Relaxed point defects in CuPt2InSn2Zr3 (Imm2)

Each is one defect in a periodic cell, named by the atoms that it adds and removes. Nearby atoms may have rearranged, and its site needn't be the most stable one. Unless it was free, the lattice is the bulk crystal's, which may come from another functional.

One Cu vacancy (Cu7In8Pt16Sn16Zr24, net moment 0.9 μB), relaxed in r2SCAN:
71
Lattice="8.952 0 -6.3311 -17.904 0 0 0 13.418 0" pbc="T T T"
Cu -4.5 0 -6.329
Cu 0 0 -6.328
Cu 4.5 0 -6.329
Pt -8.952 4.475 -6.287
Pt -4.478 4.465 -6.298
Pt 0 4.465 -6.296
Pt 4.478 4.465 -6.298
Pt -8.952 8.943 -6.287
Pt -4.478 8.954 -6.298
Pt 0 8.953 -6.296
Pt 4.478 8.954 -6.298
In -6.715 0 -4.781
In -2.248 0 -4.78
In 2.248 0 -4.78
In 6.715 0 -4.781
Zr -8.952 2.182 -4.745
Zr -4.475 2.214 -4.712
Zr 0 2.211 -4.714
Zr 4.475 2.214 -4.712
Sn -11.188 4.503 -4.689
Sn -6.716 4.503 -4.689
Sn -2.238 4.505 -4.689
Sn 2.238 4.505 -4.689
Zr -8.952 6.709 -4.741
Zr -4.477 6.709 -4.747
Zr 0 6.709 -4.747
Zr 4.477 6.709 -4.747
Sn -11.188 8.915 -4.689
Sn -6.716 8.915 -4.689
Sn -2.238 8.913 -4.689
Sn 2.238 8.913 -4.689
Zr -8.952 11.236 -4.745
Zr -4.475 11.204 -4.712
Zr 0 11.207 -4.714
Zr 4.475 11.204 -4.712
Cu -11.19 6.709 -3.168
Cu -6.714 6.709 -3.168
Cu -2.238 6.709 -3.171
Cu 2.238 6.709 -3.171
Pt -11.186 2.243 -3.128
Pt -6.718 2.243 -3.128
Pt -2.238 2.24 -3.129
Pt 2.238 2.24 -3.129
Pt -11.186 11.175 -3.128
Pt -6.718 11.175 -3.128
Pt -2.238 11.178 -3.129
Pt 2.238 11.178 -3.129
Zr -11.193 0 -1.564
Zr -6.711 0 -1.564
Zr -15.668 4.5 -1.551
Zr -2.236 4.5 -1.551
In -13.429 6.709 -1.637
In -8.952 6.709 -1.635
In -4.475 6.709 -1.637
In 0 6.709 -1.635
Zr -15.668 8.918 -1.551
Zr -2.236 8.918 -1.551
Zr -2.083 0 -1.521
Zr 2.083 0 -1.521
Sn -13.446 2.181 -1.52
Sn -8.952 2.198 -1.528
Sn -4.458 2.181 -1.52
Sn 0 2.198 -1.508
Zr -11.194 4.495 -1.55
Zr -6.71 4.495 -1.55
Zr -11.194 8.923 -1.55
Zr -6.71 8.923 -1.55
Sn -13.446 11.237 -1.52
Sn -8.952 11.22 -1.528
Sn -4.458 11.237 -1.52
Sn 0 11.22 -1.508
